Relaxed crystal structures

TiP2 (P-62m), relaxed in r2SCAN:
{"group": "P-62m", "cell": {"a": 6.944, "c": 3.255}, "sites": [["P", "3f", 0.2784, 0, 0], ["P", "3g", 0.5587, 0, 0.5], ["Ti", "1b", 0, 0, 0.5], ["Ti", "2c", "1/3", "2/3", 0]]}

Zr2SiP6 (P-62m), no spin, relaxed in r2SCAN:
{"group": "P-62m", "cell": {"a": 7.285, "c": 3.341}, "sites": [["P", "3f", 0.2566, 0, 0], ["P", "3g", 0.4959, 0, 0.5], ["Si", "1b", 0, 0, 0.5], ["Zr", "2c", "1/3", "2/3", 0]]}

Mn2P (P-62m), relaxed in PBEsol:
{"group": "P-62m", "cell": {"a": 5.801, "c": 3.416}, "sites": [["Mn", "3f", 0.2538, 0, 0], ["Mn", "3g", 0.5907, 0, 0.5], ["P", "1b", 0, 0, 0.5], ["P", "2c", "1/3", "2/3", 0]]}
